Relaxed structures from a DFT study of Li on Ti's site at the I2 stacking fault on (0001) in Ti (P63/mmc)

They can include metastable forms and reference structures, such as a clean host or a free molecule. Learned potentials proposed many of the starting structures, and made any amorphous part.

A guest at one site (LiTi119, net moment 0.7 μB), relaxed in r2SCAN:
120
Lattice="8.8077 -5.0851 0 0 10.1703 0 -1.468 -0.8475 23.2781" pbc="T T T"
Ti 5.863 -3.387 2.273
Ti 4.403 -0.853 2.281
Ti 1.458 -0.844 2.273
Ti 7.343 -0.846 2.28
Ti -0.002 1.685 2.273
Ti 2.941 1.698 2.271
Ti 5.866 1.696 2.28
Ti 1.462 4.239 2.281
Ti 4.402 4.232 2.28
Ti 7.346 4.241 2.27
Ti -0.001 6.771 2.273
Ti 2.939 6.782 2.28
Ti 4.396 -2.542 4.597
Ti 7.338 -2.544 4.591
Ti -0.002 -0.001 4.649
Ti 2.933 -0.001 4.59
Ti 5.87 -0.002 4.597
Ti 1.466 2.54 4.59
Ti 4.404 2.543 4.598
Ti 7.337 2.542 4.59
Ti -0.003 5.079 4.597
Ti 2.933 5.085 4.597
Ti 5.87 5.084 4.59
Ti 1.466 7.627 4.591
Ti 5.863 -3.39 6.903
Ti 1.469 -0.854 6.883
Ti 7.334 -0.855 6.931
Ti 4.398 -0.846 6.929
Ti -0.005 1.699 6.883
Ti 2.934 1.694 6.901
Ti 5.873 1.691 6.927
Ti 1.466 4.232 6.929
Ti 4.401 4.24 6.927
Ti 7.327 4.23 6.876
Ti -0.005 6.772 6.903
Ti 2.927 6.779 6.931
Ti 4.405 -2.544 9.264
Ti 7.314 -2.51 9.261
Li -0.004 -0.002 9.27
Ti 2.979 -0.007 9.257
Ti 5.874 -0.006 9.264
Ti 4.398 2.539 9.263
Ti 7.319 2.496 9.257
Ti 1.483 2.583 9.257
Ti -0.001 5.087 9.264
Ti 2.931 5.09 9.264
Ti 5.821 5.09 9.257
Ti 1.484 7.589 9.261
Ti 2.962 -1.708 11.626
Ti 5.885 -1.702 11.609
Ti 4.399 0.838 11.608
Ti 7.346 0.863 11.607
Ti 0.002 3.419 11.626
Ti 2.925 3.391 11.608
Ti 5.853 3.379 11.628
Ti 1.469 5.948 11.609
Ti 4.42 5.93 11.607
Ti 7.316 -4.221 11.658
Ti 1.501 0.867 11.659
Ti 0.002 8.446 11.658
Ti 5.872 -3.384 13.948
Ti 1.471 -0.844 13.932
Ti 0.005 1.696 13.932
Ti 2.945 1.7 13.948
Ti 7.342 4.239 13.932
Ti 0.005 6.777 13.948
Ti 4.409 -0.842 13.955
Ti 7.338 -0.847 13.954
Ti 5.88 1.695 13.955
Ti 1.475 4.239 13.955
Ti 4.408 4.245 13.955
Ti 2.935 6.778 13.954
Ti 7.344 -4.238 16.286
Ti 2.935 -1.693 16.282
Ti 5.873 -1.692 16.283
Ti 1.471 0.85 16.286
Ti 7.343 0.846 16.282
Ti 4.408 0.851 16.282
Ti 0.001 3.388 16.282
Ti 2.942 3.392 16.282
Ti 5.879 3.394 16.285
Ti 1.471 5.932 16.283
Ti 4.404 5.936 16.282
Ti 0.002 8.48 16.286
Ti 5.873 -3.389 18.595
Ti 1.47 -0.846 18.594
Ti 4.405 -0.847 18.595
Ti 7.341 -0.847 18.596
Ti 0.002 1.696 18.594
Ti 2.937 1.696 18.598
Ti 5.873 1.696 18.594
Ti 1.469 4.238 18.595
Ti 4.405 4.239 18.594
Ti 7.342 4.239 18.597
Ti 0.001 6.781 18.595
Ti 2.937 6.782 18.596
Ti 7.34 -4.234 20.919
Ti 2.937 -1.692 20.919
Ti 5.869 -1.696 20.918
Ti 1.466 0.846 20.917
Ti 4.407 0.846 20.918
Ti 7.34 0.851 20.916
Ti 0.003 3.39 20.919
Ti 2.936 3.394 20.918
Ti 5.869 3.389 20.919
Ti 1.466 5.931 20.918
Ti 4.407 5.931 20.916
Ti 0.003 8.473 20.919
Ti 5.87 -3.39 23.237
Ti 1.468 -0.848 23.237
Ti 4.404 -0.848 23.24
Ti 7.339 -0.849 23.229
Ti 0 1.695 23.237
Ti 2.937 1.696 23.23
Ti 5.872 1.694 23.237
Ti 1.467 4.238 23.24
Ti 4.403 4.238 23.237
Ti 7.34 4.238 23.234
Ti -0.001 6.779 23.237
Ti 2.934 6.78 23.229

A guest at one site (LiTi119, net moment 0.2 μB), relaxed in r2SCAN:
120
Lattice="8.8077 -5.0851 0 0 10.1703 0 -1.468 -0.8475 23.2781" pbc="T T T"
Ti 5.872 -3.39 2.282
Ti 1.474 -0.844 2.276
Ti 4.398 -0.844 2.275
Ti 7.342 -0.849 2.288
Ti 0.006 1.698 2.276
Ti 5.866 1.698 2.275
Ti 1.468 4.231 2.275
Ti 4.404 4.231 2.275
Ti 7.338 4.236 2.288
Ti 0 6.78 2.282
Ti 2.936 6.783 2.288
Ti 2.935 1.695 2.359
Ti 7.343 -2.557 4.592
Ti 4.413 -2.533 4.591
Ti -0.009 -0.005 4.576
Ti 2.935 -0.017 4.6
Ti 5.879 -0.005 4.576
Ti 7.335 2.528 4.592
Ti 1.453 2.55 4.6
Ti 4.417 2.55 4.6
Ti 0.013 5.089 4.591
Ti 2.935 5.094 4.576
Ti 5.857 5.088 4.592
Ti 1.457 7.637 4.592
Ti 5.871 -3.391 6.933
Ti 7.37 -0.866 6.929
Ti 1.414 -0.842 6.922
Ti 4.456 -0.843 6.922
Ti -0.022 1.645 6.922
Ti 5.892 1.645 6.922
Li 2.935 1.694 6.92
Ti 7.307 4.219 6.929
Ti 1.498 4.281 6.922
Ti 4.371 4.28 6.922
Ti -0.001 6.779 6.933
Ti 2.935 6.816 6.929
Ti 2.935 -0.039 9.243
Ti 1.433 2.562 9.243
Ti 4.436 2.561 9.243
Ti 7.346 -2.554 9.27
Ti 4.408 -2.532 9.271
Ti -0.029 -0.017 9.275
Ti 5.899 -0.017 9.275
Ti 7.331 2.531 9.27
Ti 0.011 5.083 9.271
Ti 2.935 5.117 9.275
Ti 5.858 5.083 9.27
Ti 1.461 7.639 9.27
Ti 7.338 -4.235 11.623
Ti 2.936 -1.685 11.596
Ti 5.871 -1.697 11.622
Ti 1.471 0.849 11.583
Ti 4.402 0.849 11.584
Ti 7.342 0.85 11.624
Ti 0.009 3.385 11.596
Ti 2.936 3.387 11.584
Ti 5.864 3.386 11.595
Ti 1.466 5.933 11.622
Ti 4.408 5.933 11.624
Ti 0.002 8.473 11.623
Ti 1.469 -0.84 13.945
Ti 4.406 -0.844 13.945
Ti 0.007 1.693 13.945
Ti 2.935 1.695 13.932
Ti 5.868 1.696 13.945
Ti 1.472 4.237 13.945
Ti 4.403 4.234 13.945
Ti 5.873 -3.388 13.961
Ti 7.345 -0.851 13.953
Ti 7.333 4.234 13.952
Ti 0.003 6.78 13.961
Ti 2.935 6.786 13.953
Ti 7.343 -4.237 16.28
Ti 2.936 -1.695 16.276
Ti 5.871 -1.693 16.284
Ti 1.471 0.849 16.279
Ti 4.403 0.85 16.275
Ti 7.338 0.848 16.281
Ti 0 3.39 16.276
Ti 2.937 3.388 16.275
Ti 5.873 3.391 16.28
Ti 1.47 5.931 16.284
Ti 4.403 5.931 16.281
Ti 0.002 8.478 16.28
Ti 5.873 -3.395 18.597
Ti 1.469 -0.85 18.595
Ti 4.4 -0.844 18.593
Ti 7.345 -0.846 18.596
Ti -0.002 1.697 18.595
Ti 2.94 1.697 18.595
Ti 5.871 1.69 18.594
Ti 1.469 4.233 18.593
Ti 4.399 4.24 18.594
Ti 7.344 4.24 18.594
Ti -0.003 6.783 18.597
Ti 2.94 6.784 18.596
Ti 7.342 -4.236 20.922
Ti 2.935 -1.694 20.922
Ti 5.871 -1.695 20.912
Ti 1.468 0.848 20.918
Ti 4.403 0.849 20.922
Ti 7.34 0.848 20.925
Ti 0.001 3.388 20.922
Ti 2.937 3.389 20.922
Ti 5.873 3.391 20.911
Ti 1.468 5.932 20.912
Ti 4.404 5.932 20.925
Ti 0.002 8.476 20.922
Ti 5.873 -3.382 23.236
Ti 4.413 -0.853 23.232
Ti 7.334 -0.852 23.236
Ti 1.468 -0.832 23.24
Ti 0.014 1.687 23.24
Ti 2.922 1.687 23.241
Ti 5.871 1.703 23.236
Ti 1.468 4.248 23.232
Ti 4.41 4.233 23.236
Ti 7.331 4.232 23.232
Ti 0.007 6.778 23.236
Ti 2.929 6.778 23.236

A guest at one site (LiTi119), relaxed in r2SCAN:
120
Lattice="8.8077 -5.0851 0 0 10.1703 0 -1.468 -0.8475 23.2781" pbc="T T T"
Ti 0.001 0 0.041
Ti 5.867 -3.387 2.263
Ti 1.48 -0.855 2.287
Ti 7.332 -0.86 2.279
Ti 4.397 -0.834 2.28
Ti -0.001 1.71 2.287
Ti 2.94 1.697 2.263
Ti 5.887 1.694 2.279
Ti 1.476 4.225 2.28
Ti 7.327 4.23 2.288
Ti 4.411 4.251 2.279
Ti 0 6.775 2.263
Ti 2.921 6.78 2.279
Ti 7.299 -2.554 4.593
Ti 4.385 -2.532 4.594
Li 0 0 4.602
Ti 2.945 0.039 4.594
Ti 5.872 0 4.593
Ti 1.507 2.531 4.594
Ti 7.369 2.514 4.593
Ti 4.422 2.553 4.594
Ti 0 5.064 4.594
Ti 2.936 5.085 4.593
Ti 5.862 5.125 4.593
Ti 1.438 7.599 4.593
Ti 5.869 -3.389 6.94
Ti 1.488 -0.86 6.917
Ti 7.33 -0.857 6.926
Ti 4.4 -0.836 6.926
Ti 0 1.719 6.917
Ti 2.938 1.696 6.939
Ti 5.883 1.692 6.926
Ti 1.476 4.228 6.926
Ti 4.407 4.249 6.926
Ti 7.319 4.225 6.918
Ti -0.001 6.777 6.94
Ti 2.923 6.777 6.926
Ti 0 0 9.166
Ti 4.403 -2.543 9.259
Ti 7.343 -2.543 9.268
Ti 2.933 -0.004 9.268
Ti 5.871 -0.001 9.264
Ti 1.463 2.542 9.268
Ti 4.403 2.542 9.259
Ti 7.337 2.546 9.268
Ti -0.001 5.084 9.259
Ti 2.935 5.085 9.264
Ti 5.874 5.081 9.268
Ti 1.469 7.631 9.268
Ti 7.344 -4.241 11.6
Ti 2.943 -1.699 11.616
Ti 5.872 -1.695 11.611
Ti 1.465 0.846 11.599
Ti 7.343 0.847 11.611
Ti 4.404 0.85 11.612
Ti 0 3.398 11.616
Ti 2.938 3.389 11.612
Ti 5.866 3.387 11.617
Ti 1.468 5.933 11.611
Ti 4.404 5.936 11.611
Ti -0.001 8.481 11.6
Ti 5.877 -3.392 13.945
Ti 1.467 -0.846 13.943
Ti 0.001 1.694 13.943
Ti 2.932 1.693 13.946
Ti 5.871 1.695 13.95
Ti 4.403 4.237 13.95
Ti 7.342 4.239 13.946
Ti 0.001 6.786 13.945
Ti 4.406 -0.848 13.951
Ti 7.341 -0.846 13.952
Ti 1.468 4.24 13.951
Ti 2.938 6.78 13.952
Ti 7.341 -4.235 16.282
Ti 2.935 -1.69 16.282
Ti 5.869 -1.698 16.281
Ti 1.465 0.846 16.279
Ti 4.407 0.847 16.281
Ti 7.341 0.852 16.279
Ti 0.004 3.387 16.282
Ti 2.937 3.393 16.281
Ti 5.871 3.39 16.284
Ti 1.464 5.932 16.281
Ti 4.408 5.931 16.279
Ti 0.003 8.475 16.282
Ti 5.873 -3.391 18.597
Ti 1.467 -0.848 18.598
Ti 4.404 -0.847 18.6
Ti 7.34 -0.847 18.589
Ti -0.001 1.695 18.598
Ti 2.935 1.695 18.589
Ti 5.871 1.696 18.598
Ti 1.468 4.238 18.6
Ti 4.405 4.237 18.598
Ti 7.34 4.238 18.598
Ti 0 6.782 18.597
Ti 2.937 6.78 18.589
Ti 7.34 -4.253 20.926
Ti 2.935 -1.703 20.921
Ti 5.879 -1.692 20.92
Ti 7.339 0.837 20.915
Ti 1.477 0.853 20.915
Ti 4.397 0.852 20.92
Ti -0.007 3.393 20.921
Ti 2.937 3.382 20.92
Ti 5.885 3.398 20.926
Ti 1.474 5.937 20.92
Ti 4.395 5.937 20.915
Ti -0.013 8.483 20.926
Ti 5.878 -3.394 23.229
Ti 1.462 -0.85 23.23
Ti 4.404 -0.848 23.236
Ti 7.34 -0.848 23.242
Ti -0.005 1.692 23.23
Ti 2.937 1.695 23.243
Ti 5.872 1.702 23.229
Ti 1.468 4.238 23.236
Ti 4.41 4.235 23.229
Ti 0 6.787 23.229
Ti 2.936 6.781 23.242

A guest at one site (LiTi119), relaxed in r2SCAN:
120
Lattice="8.8077 -5.0851 0 0 10.1703 0 -1.468 -0.8475 23.2781" pbc="T T T"
Ti 5.871 -3.39 2.281
Ti 7.356 -0.857 2.277
Ti 1.43 -0.834 2.282
Ti 4.441 -0.835 2.282
Ti -0.007 1.656 2.282
Li 2.935 1.695 2.274
Ti 5.878 1.655 2.282
Ti 7.322 4.228 2.277
Ti 1.498 4.263 2.282
Ti 4.373 4.262 2.282
Ti 0 6.78 2.281
Ti 2.936 6.799 2.277
Ti 7.345 -2.551 4.594
Ti 4.406 -2.534 4.594
Ti -0.009 -0.005 4.611
Ti 2.935 -0.012 4.585
Ti 5.879 -0.006 4.61
Ti 1.457 2.548 4.585
Ti 4.413 2.548 4.585
Ti 7.333 2.534 4.594
Ti 0.009 5.083 4.594
Ti 2.935 5.095 4.61
Ti 5.861 5.083 4.594
Ti 1.464 7.637 4.594
Ti 2.934 1.694 6.844
Ti 5.871 -3.391 6.921
Ti 1.471 -0.845 6.926
Ti 4.399 -0.845 6.927
Ti 7.339 -0.848 6.924
Ti 0.003 1.697 6.926
Ti 5.867 1.696 6.926
Ti 1.467 4.232 6.927
Ti 4.402 4.233 6.926
Ti 7.338 4.236 6.924
Ti -0.001 6.78 6.921
Ti 2.935 6.78 6.924
Ti 4.405 -2.544 9.261
Ti 7.336 -2.542 9.261
Ti -0.004 -0.003 9.267
Ti 2.934 0.006 9.255
Ti 5.877 -0.005 9.267
Ti 1.472 2.538 9.255
Ti 4.4 2.54 9.254
Ti 7.34 2.543 9.261
Ti -0.001 5.087 9.261
Ti 2.934 5.092 9.267
Ti 5.872 5.085 9.261
Ti 1.467 7.624 9.261
Ti 7.34 -4.238 11.61
Ti 2.936 -1.692 11.606
Ti 5.873 -1.694 11.615
Ti 1.47 0.849 11.61
Ti 4.404 0.849 11.605
Ti 7.341 0.847 11.611
Ti 0.003 3.389 11.606
Ti 2.937 3.389 11.605
Ti 5.871 3.389 11.61
Ti 1.469 5.934 11.615
Ti 4.404 5.934 11.611
Ti 0 8.476 11.61
Ti 1.469 -0.852 13.95
Ti 4.399 -0.844 13.947
Ti -0.003 1.698 13.95
Ti 2.942 1.699 13.949
Ti 5.872 1.69 13.948
Ti 1.469 4.232 13.947
Ti 4.399 4.241 13.948
Ti 7.345 4.241 13.949
Ti 5.873 -3.396 13.952
Ti 7.347 -0.845 13.951
Ti -0.004 6.784 13.952
Ti 2.942 6.785 13.951
Ti 7.342 -4.236 16.286
Ti 2.935 -1.694 16.285
Ti 5.872 -1.694 16.274
Ti 1.469 0.848 16.281
Ti 4.404 0.849 16.285
Ti 7.34 0.848 16.288
Ti 0.001 3.389 16.285
Ti 2.937 3.39 16.285
Ti 5.873 3.391 16.273
Ti 1.469 5.932 16.274
Ti 4.405 5.933 16.288
Ti 0.002 8.477 16.286
Ti 5.873 -3.38 18.597
Ti 4.415 -0.853 18.592
Ti 7.332 -0.853 18.597
Ti 1.468 -0.831 18.603
Ti 0.015 1.687 18.603
Ti 2.922 1.687 18.603
Ti 5.872 1.705 18.597
Ti 1.468 4.25 18.592
Ti 4.413 4.232 18.597
Ti 7.33 4.232 18.593
Ti 0.009 6.776 18.597
Ti 2.928 6.776 18.597
Ti 7.345 -4.234 20.913
Ti 2.93 -1.692 20.912
Ti 5.873 -1.696 20.93
Ti 7.34 0.848 20.92
Ti 4.399 0.851 20.912
Ti 0 3.384 20.912
Ti 2.936 3.384 20.912
Ti 5.871 3.39 20.93
Ti 1.468 5.934 20.93
Ti 4.404 5.933 20.92
Ti 0.006 8.478 20.913
Ti 1.468 0.847 21.002
Ti 2.947 -3.375 23.235
Ti 5.88 -3.407 23.235
Ti 1.467 -0.865 23.242
Ti 4.405 -0.849 23.219
Ti -0.016 1.703 23.242
Ti 2.951 1.704 23.241
Ti 5.864 1.677 23.235
Ti -1.449 4.239 23.235
Ti 1.468 4.239 23.219
Ti 4.384 4.239 23.235
Ti 7.338 4.236 23.219
Ti -0.011 6.796 23.235

A guest at one site (LiTi119), relaxed in r2SCAN:
120
Lattice="8.8077 -5.0851 0 0 10.1703 0 -1.468 -0.8475 23.2781" pbc="T T T"
Ti 5.869 -3.388 2.296
Ti 1.483 -0.856 2.273
Ti 7.331 -0.861 2.28
Ti 4.396 -0.833 2.28
Ti 0 1.713 2.273
Ti 2.939 1.697 2.295
Ti 5.888 1.694 2.28
Ti 1.477 4.224 2.28
Ti 7.325 4.229 2.273
Ti 4.411 4.252 2.28
Ti 0 6.777 2.296
Ti 2.92 6.779 2.28
Ti 0 0 4.511
Ti 4.402 -2.542 4.583
Ti 7.344 -2.545 4.599
Ti 2.931 -0.003 4.599
Ti 5.871 0 4.593
Ti 1.463 2.54 4.599
Ti 4.404 2.543 4.584
Ti 7.339 2.547 4.599
Ti -0.001 5.083 4.583
Ti 2.935 5.085 4.593
Ti 5.875 5.082 4.599
Ti 1.468 7.633 4.599
Ti 5.861 -3.384 6.927
Ti 4.403 -0.858 6.923
Ti 1.454 -0.84 6.918
Ti 7.347 -0.843 6.924
Ti -0.001 1.679 6.918
Ti 2.946 1.701 6.927
Ti 5.862 1.699 6.924
Ti 1.458 4.242 6.923
Ti 4.402 4.227 6.924
Ti 7.352 4.245 6.918
Ti -0.001 6.768 6.927
Ti 2.944 6.784 6.924
Ti 4.405 -2.544 9.269
Ti 7.34 -2.544 9.26
Ti -0.001 -0.001 9.258
Ti 2.935 -0.001 9.259
Ti 5.87 -0.001 9.259
Ti 1.466 2.542 9.259
Ti 4.401 2.541 9.27
Ti 7.338 2.542 9.259
Ti -0.001 5.087 9.269
Ti 2.934 5.084 9.259
Ti 5.87 5.084 9.259
Ti 1.467 7.628 9.26
Ti 7.339 -4.236 11.611
Ti 2.936 -1.693 11.612
Ti 5.873 -1.694 11.612
Ti 1.468 0.848 11.608
Ti 4.405 0.845 11.612
Ti 7.338 0.85 11.61
Ti 0.002 3.389 11.612
Ti 2.934 3.392 11.612
Ti 5.872 3.39 11.614
Ti 1.469 5.933 11.612
Ti 4.406 5.93 11.61
Ti 0.001 8.474 11.611
Ti 7.341 -0.846 13.946
Ti 2.935 1.695 13.946
Ti 2.938 6.78 13.946
Ti 5.874 -3.391 13.951
Ti 1.467 -0.848 13.951
Ti 4.405 -0.847 13.955
Ti 0 1.694 13.951
Ti 5.872 1.696 13.952
Ti 1.469 4.238 13.955
Ti 4.405 4.237 13.952
Ti 7.34 4.238 13.952
Ti 0 6.783 13.951
Ti 7.34 -4.253 16.29
Ti 2.935 -1.702 16.283
Ti 5.879 -1.693 16.283
Ti 7.34 0.839 16.278
Ti 1.477 0.853 16.278
Ti 4.399 0.852 16.283
Ti -0.006 3.393 16.283
Ti 2.937 3.383 16.283
Ti 5.885 3.398 16.29
Ti 1.474 5.937 16.283
Ti 4.396 5.937 16.278
Ti -0.013 8.483 16.29
Ti 5.878 -3.393 18.589
Ti 1.463 -0.85 18.59
Ti 4.404 -0.847 18.597
Ti 7.34 -0.848 18.603
Ti -0.005 1.692 18.59
Ti 2.937 1.696 18.603
Ti 5.872 1.702 18.589
Ti 1.468 4.238 18.597
Ti 4.41 4.235 18.589
Ti 0 6.787 18.589
Ti 2.936 6.781 18.603
Ti 7.341 4.238 18.678
Ti 7.34 -4.223 20.928
Ti 2.929 -1.682 20.918
Ti 5.864 -1.708 20.918
Ti 4.419 0.847 20.918
Ti 7.34 0.843 20.901
Ti 1.472 0.85 20.901
Ti 0.008 3.377 20.918
Ti 2.944 3.404 20.918
Ti 5.86 3.383 20.928
Ti 1.453 5.932 20.918
Ti 4.4 5.935 20.901
Ti 0.013 8.468 20.928
Ti 5.835 -3.404 23.234
Ti 7.34 -0.866 23.235
Ti 1.474 -0.809 23.234
Ti 4.404 -0.847 23.235
Ti 0.037 1.681 23.234
Ti 2.953 1.705 23.235
Ti 5.903 1.671 23.233
Ti 1.468 4.238 23.235
Li 7.34 4.238 23.24
Ti 4.398 4.277 23.233
Ti -0.03 6.755 23.234
Ti 2.92 6.79 23.235
